Relaxed structures from a DFT study of interstitial Ni at the extrinsic stacking fault on (111) in Si (Fd-3m)

They can include metastable forms, forms that only their symmetry keeps from distorting, and reference structures, such as a clean host or a free molecule. Many lattices were held, and may come from another functional. Learned potentials proposed many of the starting structures, and made any amorphous part.

A periodic cell with the fault and a point defect at one site (1 Ni and 240 Si atoms), relaxed in r2SCAN:
241
Lattice="11.54 -6.6626 0 0 13.3252 0 0 0 31.4439" pbc="T T T"
Si 5.77 -3.331 2.338
Si 9.617 -3.331 2.338
Si 0 0 2.338
Si 3.847 0 2.338
Si 7.693 0 2.338
Si 1.924 3.332 2.337
Si 5.769 3.332 2.338
Si 9.616 3.332 2.338
Si 0 6.663 2.338
Si 3.847 6.662 2.337
Si 7.693 6.663 2.338
Si 1.923 9.994 2.337
Si 7.694 -4.441 3.122
Si 1.924 -1.11 3.122
Si 5.77 -1.11 3.122
Si 9.617 -1.11 3.122
Si 0.001 2.222 3.121
Si 3.847 2.221 3.123
Si 7.693 2.222 3.121
Si 1.923 5.553 3.122
Si 5.77 5.553 3.123
Si 9.617 5.553 3.122
Si 0 8.884 3.122
Si 3.847 8.883 3.12
Si 7.694 -4.442 5.477
Si 1.924 -1.111 5.477
Si 5.77 -1.111 5.477
Si 9.616 -1.11 5.477
Si 0.002 2.222 5.475
Si 3.847 2.221 5.478
Si 7.692 2.222 5.475
Si 1.923 5.553 5.477
Si 5.77 5.552 5.477
Si 9.617 5.553 5.477
Si -0.001 8.884 5.477
Si 3.847 8.882 5.474
Si 9.619 -5.551 6.259
Si 7.694 -2.221 6.261
Si 1.923 1.11 6.261
Si 5.77 1.11 6.262
Si 9.615 1.112 6.259
Si 0 4.442 6.261
Si 3.847 4.442 6.261
Si 7.694 4.442 6.262
Si 1.923 7.774 6.261
Si 5.77 7.774 6.261
Si 0 11.105 6.261
Si 3.847 11.102 6.259
Si 9.621 -5.55 8.613
Si 7.694 -2.221 8.615
Si 1.924 1.11 8.616
Si 5.77 1.11 8.616
Si 9.612 1.113 8.613
Si 0 4.442 8.616
Si 3.847 4.442 8.615
Si 7.694 4.442 8.616
Si 1.923 7.773 8.616
Si 5.771 7.773 8.616
Si 0 11.104 8.615
Si 3.847 11.099 8.612
Si 5.772 -3.332 9.401
Si 9.617 -3.33 9.401
Si 0.001 -0.001 9.401
Si 3.847 -0.006 9.391
Si 7.693 -0.001 9.401
Si 11.535 0.003 9.391
Si 1.924 3.332 9.4
Si 5.77 3.331 9.4
Si 9.618 3.333 9.401
Si 3.847 6.662 9.4
Si 7.699 6.666 9.391
Si 1.922 9.994 9.401
Si 3.847 -0.013 11.741
Si 11.53 0.006 11.741
Si 7.704 6.668 11.741
Si 5.774 -3.332 11.755
Si 9.615 -3.329 11.755
Si 7.692 -0.004 11.755
Si 1.926 3.332 11.752
Si 5.767 3.332 11.752
Si 9.618 3.334 11.755
Si 3.847 6.659 11.752
Si 1.92 9.994 11.755
Si 0.002 13.321 11.755
Si 7.696 -4.443 12.546
Si 1.926 -1.112 12.546
Si 5.769 -1.112 12.546
Si 9.618 -1.109 12.546
Si 0.002 2.221 12.53
Si 3.847 2.206 12.526
Si 7.692 2.221 12.53
Si 1.911 5.559 12.526
Si 5.783 5.559 12.526
Si 9.617 5.554 12.546
Si -0.001 8.882 12.546
Si 3.847 8.882 12.53
Si 7.696 -4.442 14.922
Si 11.537 -4.445 14.898
Si 5.77 -1.112 14.923
Si 9.616 -1.111 14.922
Si 3.847 2.163 14.891
Si 7.699 2.218 14.899
Si 1.876 5.579 14.891
Si 5.818 5.578 14.891
Si 9.618 5.552 14.922
Si 0 8.882 14.922
Si 3.849 8.887 14.898
Si 1.924 12.212 14.922
Ni 3.848 4.441 15.189
Si 9.621 -3.332 15.705
Si 0.002 0.002 15.705
Si 3.846 -0.018 15.732
Si 7.692 0.003 15.705
Si 11.526 0.006 15.732
Si 1.891 3.31 15.731
Si 5.804 3.309 15.731
Si 9.615 3.331 15.705
Si 3.847 6.7 15.731
Si 7.707 6.669 15.731
Si 1.927 9.989 15.705
Si 5.77 9.99 15.705
Si 5.771 -3.331 18.059
Si 9.618 -3.332 18.059
Si 0.001 0 18.059
Si 3.849 0.002 18.079
Si 7.696 0.001 18.059
Si 1.915 3.325 18.077
Si 5.782 3.325 18.077
Si 9.619 3.33 18.059
Si 0.004 6.661 18.079
Si 3.849 6.674 18.077
Si 7.693 6.661 18.078
Si 1.926 9.994 18.059
Si 7.695 -2.221 18.845
Si 3.848 4.441 18.84
Si 0.002 11.104 18.845
Si 9.62 -5.551 18.851
Si 3.848 -2.223 18.851
Si 11.536 -2.223 18.861
Si 1.92 1.106 18.861
Si 5.776 1.106 18.861
Si 9.617 1.111 18.851
Si 7.701 4.439 18.861
Si 1.925 7.778 18.861
Si 5.772 7.779 18.861
Si 9.619 -5.551 21.225
Si 3.849 -2.222 21.225
Si 7.695 -2.22 21.221
Si 1.924 1.108 21.232
Si 5.773 1.108 21.232
Si 9.618 1.112 21.226
Si -0.001 4.442 21.232
Si 3.849 4.442 21.217
Si 7.698 4.442 21.232
Si 1.924 7.776 21.232
Si 5.774 7.776 21.232
Si 0.002 11.105 21.221
Si 5.773 -3.329 22.014
Si 9.616 -3.331 22.015
Si 0 -0.001 22.015
Si 3.849 -0.002 22.016
Si 7.697 -0.001 22.015
Si 1.926 3.332 22.012
Si 5.771 3.332 22.012
Si 9.621 3.332 22.015
Si 0.001 6.664 22.016
Si 3.849 6.662 22.012
Si 7.697 6.664 22.016
Si 1.924 9.996 22.015
Si 5.772 -3.329 24.367
Si 9.616 -3.331 24.367
Si 0 0 24.367
Si 3.848 0 24.368
Si 7.696 0 24.367
Si 1.925 3.332 24.365
Si 5.771 3.332 24.365
Si 9.619 3.332 24.367
Si 0.001 6.664 24.368
Si 3.848 6.663 24.365
Si 7.695 6.664 24.368
Si 1.924 9.996 24.367
Si 0.001 2.222 25.148
Si 3.848 2.222 25.149
Si 7.695 2.222 25.149
Si 1.925 5.553 25.149
Si 5.771 5.553 25.149
Si 3.848 8.884 25.148
Si 7.694 -4.441 25.151
Si 1.924 -1.109 25.151
Si 5.772 -1.109 25.151
Si 9.618 -1.11 25.151
Si 9.618 5.552 25.151
Si 0.002 8.884 25.151
Si 7.693 -4.441 27.505
Si 1.923 -1.109 27.505
Si 5.771 -1.109 27.505
Si 9.617 -1.11 27.505
Si 0 2.222 27.503
Si 3.847 2.222 27.504
Si 7.694 2.222 27.504
Si 1.924 5.553 27.504
Si 5.77 5.553 27.504
Si 9.617 5.553 27.505
Si 0.001 8.884 27.505
Si 3.847 8.884 27.503
Si 9.617 -5.551 28.288
Si 3.847 -2.22 28.288
Si 7.694 -2.22 28.289
Si 1.924 1.112 28.288
Si 5.77 1.112 28.289
Si 9.617 1.111 28.288
Si 0.001 4.442 28.288
Si 3.847 4.443 28.288
Si 7.694 4.443 28.289
Si 1.924 7.774 28.288
Si 5.77 7.774 28.288
Si 0.001 11.105 28.289
Si 9.617 -5.551 30.643
Si 3.847 -2.22 30.643
Si 7.693 -2.22 30.643
Si 1.923 1.111 30.643
Si 5.77 1.111 30.643
Si 9.616 1.111 30.643
Si 0 4.442 30.643
Si 3.847 4.442 30.642
Si 7.693 4.442 30.643
Si 1.923 7.773 30.642
Si 5.77 7.774 30.643
Si 0 11.105 30.643
Si 5.77 -3.33 31.427
Si 9.617 -3.331 31.427
Si 0 0.001 31.427
Si 3.847 0.001 31.427
Si 7.693 0.001 31.427
Si 1.924 3.332 31.427
Si 5.77 3.332 31.427
Si 9.617 3.332 31.427
Si 0 6.663 31.427
Si 3.847 6.663 31.427
Si 7.693 6.664 31.427
Si 1.923 9.994 31.427

A periodic cell with the fault and a point defect at one site (1 Ni and 240 Si atoms), relaxed in r2SCAN:
241
Lattice="11.54 -6.6626 0 0 13.3252 0 0 0 31.4439" pbc="T T T"
Si 9.617 -3.335 2.338
Si 3.846 -0.003 2.338
Si 7.693 -0.004 2.338
Si 1.924 3.328 2.338
Si 5.77 3.328 2.338
Si 9.616 3.328 2.338
Si 0 6.659 2.337
Si 3.846 6.659 2.338
Si 7.693 6.659 2.338
Si 1.923 9.991 2.338
Si 5.77 9.99 2.339
Si 0 13.322 2.338
Si 5.769 -1.114 3.122
Si 9.617 -1.114 3.122
Si 0 2.218 3.123
Si 3.847 2.217 3.123
Si 7.693 2.217 3.122
Si 1.923 5.549 3.123
Si 5.769 5.549 3.123
Si 9.616 5.549 3.123
Si 0 8.879 3.122
Si 3.846 8.88 3.122
Si 7.693 8.88 3.123
Si 1.923 12.212 3.122
Si 5.768 -1.113 5.477
Si 9.615 -1.115 5.477
Si -0.001 2.217 5.478
Si 3.846 2.217 5.478
Si 7.692 2.217 5.477
Si 11.539 2.216 5.476
Si 1.922 5.549 5.478
Si 5.768 5.548 5.478
Si 9.615 5.549 5.478
Si 3.845 8.88 5.477
Si 7.692 8.879 5.478
Si 1.922 12.212 5.477
Si 7.691 -2.224 6.26
Si 11.539 -2.225 6.263
Si 1.922 1.107 6.263
Si 5.769 1.107 6.263
Si 9.615 1.106 6.261
Si 3.845 4.438 6.263
Si 7.692 4.438 6.262
Si 11.538 4.437 6.26
Si 1.922 7.77 6.263
Si 5.768 7.77 6.261
Si 9.616 7.77 6.263
Si 3.845 11.101 6.262
Si 7.688 -2.223 8.614
Si 11.537 -2.224 8.618
Si 1.921 1.106 8.619
Si 5.769 1.107 8.619
Si 9.614 1.105 8.616
Si 3.843 4.438 8.619
Si 7.691 4.437 8.616
Si 11.537 4.435 8.614
Si 1.921 7.771 8.618
Si 5.767 7.77 8.616
Si 9.614 7.77 8.617
Si 3.843 11.102 8.616
Si 9.61 -3.333 9.398
Si 3.845 -0.003 9.402
Si 7.692 -0.004 9.403
Si 11.538 -0.003 9.402
Si 1.919 3.327 9.404
Si 5.768 3.328 9.402
Si 9.614 3.326 9.399
Si 3.844 6.659 9.402
Si 7.69 6.659 9.398
Si 11.537 6.655 9.398
Si 1.92 9.992 9.403
Si 5.765 9.991 9.399
Si 9.599 -3.328 11.749
Si 11.534 6.646 11.75
Si 7.687 6.658 11.75
Si 3.845 -0.003 11.755
Si 7.692 -0.005 11.757
Si 11.537 -0.001 11.755
Si 1.917 3.327 11.759
Si 5.765 3.329 11.755
Si 9.611 3.324 11.752
Si 3.843 6.658 11.755
Si 1.919 9.994 11.757
Si 5.761 9.991 11.752
Si 11.518 -4.455 12.509
Si 5.768 -1.114 12.544
Si 3.843 2.217 12.544
Si 7.688 2.216 12.543
Si 11.537 2.22 12.544
Si 5.767 5.55 12.545
Si 9.607 5.543 12.537
Si 1.919 5.55 12.544
Si 3.84 8.88 12.542
Si 7.681 8.879 12.537
Si 1.924 -1.111 12.551
Si 9.617 -1.111 12.55
Si 1.937 -1.095 14.927
Si 5.776 -1.11 14.918
Si 9.636 -1.104 14.927
Si 0.039 2.244 14.863
Si 3.863 2.227 14.917
Si 7.695 2.215 14.916
Si 9.614 5.543 14.909
Si 1.936 5.565 14.917
Si 5.779 5.558 14.92
Si 0.003 8.89 14.918
Si 3.842 8.888 14.916
Si 7.683 8.887 14.909
Si 9.596 -3.322 15.691
Si 3.86 0.01 15.712
Si 7.701 -0.004 15.706
Si 1.945 3.345 15.694
Si 5.78 3.336 15.706
Si 9.613 3.326 15.7
Si 11.537 6.641 15.692
Si 0.015 6.671 15.712
Si 3.855 6.67 15.706
Si 7.702 6.668 15.707
Si 1.923 10.004 15.705
Si 5.763 9.995 15.7
Ni 10.826 -4.852 16.986
Si 9.594 -3.277 18.096
Si 3.861 0.002 18.063
Si 7.693 0 18.057
Si 1.903 3.322 18.053
Si 5.761 3.33 18.058
Si 9.596 3.323 18.052
Si 0.007 6.677 18.063
Si 3.839 6.658 18.058
Si 7.678 6.656 18.061
Si 1.922 9.996 18.057
Si 5.751 9.982 18.052
Si 0.035 13.281 18.096
Si 3.842 -2.217 18.849
Si 9.615 1.107 18.849
Si 3.834 4.436 18.844
Si 7.68 4.438 18.847
Si 1.928 7.78 18.85
Si 5.759 7.765 18.847
Si 7.655 -2.218 18.851
Si 1.942 1.103 18.864
Si 5.777 1.113 18.85
Si 11.522 4.41 18.85
Si 0.001 4.464 18.864
Si 9.59 7.759 18.859
Si 9.641 -5.536 21.221
Si 3.851 -2.216 21.223
Si 7.693 -2.218 21.225
Si 1.937 1.117 21.236
Si 5.778 1.117 21.223
Si 9.622 1.113 21.223
Si 3.85 4.445 21.219
Si 7.699 4.448 21.22
Si 0.01 4.452 21.236
Si 1.931 7.779 21.223
Si 5.776 7.777 21.22
Si 0.001 11.105 21.225
Si 5.772 -3.329 22.012
Si 9.624 -3.321 22.013
Si 0.012 0.003 22.013
Si 3.858 0.004 22.016
Si 7.699 0.004 22.012
Si 1.932 3.338 22.018
Si 5.775 3.339 22.01
Si 9.619 3.334 22.012
Si 0.008 6.673 22.015
Si 3.854 6.666 22.01
Si 7.709 6.673 21.999
Si 1.928 9.999 22.012
Si 5.772 -3.331 24.365
Si 9.619 -3.327 24.366
Si 0.006 0 24.365
Si 3.853 0.001 24.368
Si 7.697 0.001 24.365
Si 1.927 3.334 24.369
Si 5.773 3.334 24.363
Si 9.618 3.333 24.365
Si 0.004 6.668 24.368
Si 3.85 6.664 24.363
Si 7.7 6.666 24.356
Si 1.926 9.997 24.365
Si 7.697 -4.44 25.147
Si 0.002 2.222 25.147
Si 3.851 2.223 25.15
Si 7.695 2.222 25.148
Si 1.927 5.555 25.15
Si 5.776 5.556 25.144
Si 9.62 5.554 25.146
Si 0.003 8.888 25.15
Si 3.848 8.884 25.148
Si 1.929 -1.108 25.15
Si 5.775 -1.11 25.15
Si 9.621 -1.107 25.151
Si 7.695 -4.443 27.502
Si 1.926 -1.111 27.505
Si 5.773 -1.112 27.505
Si 9.619 -1.11 27.505
Si 0.001 2.22 27.502
Si 3.849 2.22 27.504
Si 7.694 2.22 27.503
Si 1.925 5.552 27.504
Si 5.773 5.552 27.5
Si 9.618 5.552 27.502
Si 0.001 8.884 27.504
Si 3.848 8.882 27.503
Si 9.618 -5.553 28.287
Si 3.849 -2.222 28.288
Si 7.696 -2.223 28.288
Si 1.925 1.11 28.287
Si 5.772 1.109 28.289
Si 9.618 1.11 28.288
Si 0.002 4.441 28.287
Si 3.85 4.442 28.286
Si 7.695 4.441 28.287
Si 1.924 7.773 28.288
Si 5.771 7.772 28.287
Si 0.002 11.105 28.288
Si 7.694 -2.224 30.643
Si 1.924 1.108 30.642
Si 5.771 1.108 30.643
Si 9.617 1.108 30.643
Si 0.001 4.439 30.642
Si 3.848 4.44 30.642
Si 7.694 4.439 30.642
Si 1.924 7.771 30.643
Si 5.771 7.77 30.642
Si 9.617 7.77 30.642
Si 0 11.102 30.643
Si 3.848 11.101 30.643
Si 9.618 -3.334 31.427
Si 3.847 -0.003 31.427
Si 7.694 -0.003 31.427
Si 1.925 3.329 31.426
Si 5.771 3.329 31.427
Si 9.617 3.329 31.427
Si 0 6.66 31.427
Si 3.847 6.66 31.427
Si 7.694 6.66 31.427
Si 1.924 9.992 31.427
Si 5.771 9.991 31.428
Si 0.001 13.323 31.427

A periodic cell with the fault and a point defect at one site (1 Ni and 240 Si atoms), relaxed in r2SCAN:
241
Lattice="11.54 -6.6626 0 0 13.3252 0 0 0 31.4439" pbc="T T T"
Si 5.768 -3.329 2.334
Si 9.618 -3.33 2.336
Si 0.002 0 2.338
Si 3.85 0 2.337
Si 7.695 0 2.34
Si 1.926 3.332 2.337
Si 5.776 3.333 2.334
Si 9.618 3.329 2.336
Si 0.002 6.658 2.334
Si 3.849 6.662 2.34
Si 7.694 6.663 2.336
Si 1.926 9.992 2.336
Si 7.69 -4.439 3.113
Si 1.927 -1.111 3.119
Si 5.772 -1.11 3.125
Si 9.619 -1.111 3.125
Si 0.002 2.222 3.119
Si 3.854 2.224 3.113
Si 7.696 2.22 3.125
Si 1.926 5.552 3.125
Si 5.772 5.552 3.125
Si 9.617 5.551 3.119
Si 0.002 8.877 3.113
Si 3.849 8.883 3.125
Si 7.685 -4.436 5.464
Si 1.928 -1.113 5.472
Si 5.772 -1.11 5.481
Si 9.618 -1.111 5.481
Si 0.002 2.224 5.472
Si 3.859 2.227 5.464
Si 7.695 2.22 5.481
Si 1.926 5.552 5.481
Si 5.771 5.552 5.481
Si 9.616 5.55 5.472
Si 0.002 8.871 5.464
Si 3.848 8.883 5.481
Si 9.607 -5.546 6.235
Si 1.937 1.117 6.235
Si 0.002 11.09 6.235
Si 3.849 -2.221 6.265
Si 7.696 -2.221 6.266
Si 5.772 1.11 6.266
Si 9.619 1.111 6.266
Si 0.002 4.442 6.265
Si 3.849 4.441 6.266
Si 7.695 4.441 6.265
Si 1.925 7.773 6.266
Si 5.772 7.773 6.266
Si 9.591 -5.537 8.581
Si 3.848 -2.221 8.621
Si 7.696 -2.222 8.624
Si 1.952 1.126 8.581
Si 5.77 1.109 8.624
Si 9.618 1.112 8.624
Si 0.001 4.441 8.621
Si 3.846 4.44 8.624
Si 7.695 4.441 8.621
Si 1.925 7.774 8.624
Si 5.773 7.772 8.624
Si 0.001 11.073 8.582
Si 0.001 0 9.229
Si 5.772 -3.332 9.407
Si 9.621 -3.332 9.411
Si 3.847 -0.003 9.412
Si 7.695 0 9.407
Si 1.922 3.33 9.412
Si 5.772 3.331 9.407
Si 9.617 3.334 9.412
Si 0.002 6.662 9.407
Si 3.848 6.662 9.407
Si 7.697 6.66 9.411
Si 1.926 9.996 9.412
Si 0.002 -0.001 11.517
Si 5.766 -3.329 11.76
Si 9.623 -3.349 11.771
Si 3.831 0.003 11.771
Si 7.694 0 11.761
Si 1.919 3.314 11.771
Si 5.776 3.334 11.76
Si 9.629 3.344 11.771
Si 0.001 6.656 11.76
Si 3.848 6.662 11.761
Si 7.712 6.666 11.77
Si 1.913 10.006 11.771
Si 7.689 -4.439 12.548
Si 1.873 -1.081 12.52
Si 5.763 -1.107 12.547
Si 9.618 -1.12 12.547
Si 0.001 2.161 12.52
Si 3.853 2.223 12.549
Si 7.702 2.225 12.547
Si 1.924 5.543 12.547
Si 5.779 5.556 12.547
Si 9.67 5.582 12.52
Si 0.001 8.877 12.549
Si 3.84 8.888 12.547
Ni 11.537 -6.659 13.733
Si 7.689 -4.439 14.92
Si 1.872 -1.08 14.946
Si 5.763 -1.107 14.92
Si 9.617 -1.12 14.92
Si 0.001 2.163 14.947
Si 3.853 2.224 14.92
Si 7.702 2.226 14.921
Si 1.923 5.543 14.921
Si 5.778 5.556 14.921
Si 9.669 5.582 14.946
Si 0.001 8.877 14.92
Si 3.84 8.888 14.921
Si 5.765 -3.329 15.707
Si 9.623 -3.348 15.696
Si 3.83 0.003 15.696
Si 7.694 0 15.705
Si 1.918 3.315 15.696
Si 5.776 3.334 15.707
Si 9.629 3.345 15.696
Si 0 6.656 15.707
Si 3.847 6.662 15.705
Si 7.711 6.665 15.696
Si 1.912 10.008 15.696
Si 0 0.001 15.948
Si 5.771 -3.332 18.059
Si 9.621 -3.332 18.054
Si 3.846 -0.003 18.053
Si 7.694 0 18.056
Si 1.921 3.331 18.054
Si 5.771 3.331 18.059
Si 9.616 3.334 18.053
Si 0.001 6.663 18.059
Si 3.847 6.663 18.056
Si 7.696 6.66 18.054
Si 1.925 9.997 18.053
Si 0.001 0 18.233
Si 3.847 -2.221 18.848
Si 7.696 -2.222 18.843
Si 5.769 1.108 18.843
Si 9.616 1.112 18.843
Si 0.001 4.441 18.848
Si 3.845 4.441 18.843
Si 7.694 4.442 18.848
Si 1.925 7.775 18.843
Si 5.772 7.771 18.843
Si 9.591 -5.537 18.886
Si 1.951 1.125 18.886
Si 0.001 11.073 18.886
Si 3.846 -2.221 21.223
Si 7.694 -2.221 21.219
Si 5.771 1.11 21.219
Si 9.617 1.11 21.219
Si 0.001 4.44 21.223
Si 3.847 4.442 21.219
Si 7.695 4.442 21.223
Si 1.924 7.773 21.219
Si 5.77 7.773 21.219
Si 9.607 -5.546 21.252
Si 1.935 1.116 21.252
Si 0.001 11.092 21.252
Si 5.771 -3.332 22.009
Si 9.616 -3.324 22.021
Si 0.001 0 22.017
Si 3.855 -0.003 22.021
Si 7.694 0 22.008
Si 1.926 3.339 22.021
Si 5.771 3.331 22.009
Si 9.611 3.326 22.021
Si 0.001 6.663 22.009
Si 3.847 6.662 22.008
Si 7.687 6.66 22.021
Si 1.93 9.988 22.021
Si 5.771 -3.332 24.363
Si 9.617 -3.328 24.371
Si 0.001 0 24.368
Si 3.851 -0.002 24.372
Si 7.694 0 24.362
Si 1.924 3.335 24.372
Si 5.77 3.331 24.363
Si 9.614 3.328 24.371
Si 0.001 6.663 24.363
Si 3.847 6.662 24.362
Si 7.69 6.66 24.371
Si 1.927 9.991 24.372
Si 7.693 -4.442 25.15
Si 0.001 8.882 25.15
Si 1.925 -1.111 25.15
Si 5.774 -1.113 25.151
Si 9.617 -1.107 25.151
Si 0.001 2.221 25.15
Si 3.848 2.221 25.15
Si 7.691 2.219 25.151
Si 1.924 5.555 25.151
Si 5.768 5.55 25.151
Si 9.616 5.551 25.15
Si 3.85 8.881 25.151
Si 7.694 -4.442 27.505
Si 1.925 -1.111 27.504
Si 5.773 -1.112 27.505
Si 9.618 -1.109 27.505
Si 0.001 2.22 27.504
Si 3.848 2.221 27.505
Si 7.693 2.219 27.505
Si 1.925 5.553 27.505
Si 5.77 5.551 27.505
Si 9.618 5.552 27.504
Si 0.001 8.882 27.505
Si 3.849 8.882 27.505
Si 9.618 -5.553 28.288
Si 3.848 -2.222 28.286
Si 7.696 -2.221 28.289
Si 1.925 1.11 28.288
Si 5.771 1.109 28.289
Si 9.617 1.111 28.289
Si 0.001 4.442 28.286
Si 3.847 4.441 28.289
Si 7.694 4.441 28.286
Si 1.925 7.773 28.289
Si 5.772 7.772 28.289
Si 0.001 11.104 28.288
Si 9.618 -5.553 30.643
Si 3.848 -2.221 30.64
Si 7.695 -2.221 30.643
Si 1.925 1.11 30.643
Si 5.772 1.11 30.643
Si 9.618 1.11 30.643
Si 0.002 4.44 30.64
Si 3.849 4.441 30.644
Si 7.696 4.442 30.64
Si 1.925 7.772 30.643
Si 5.772 7.773 30.643
Si 0.002 11.104 30.643
Si 5.77 -3.331 31.424
Si 9.619 -3.331 31.426
Si 0.002 0 31.427
Si 3.849 -0.001 31.426
Si 7.695 0 31.429
Si 1.925 3.332 31.426
Si 5.774 3.332 31.425
Si 9.618 3.331 31.426
Si 0.002 6.66 31.424
Si 3.849 6.662 31.429
Si 7.695 6.662 31.426
Si 1.926 9.993 31.426
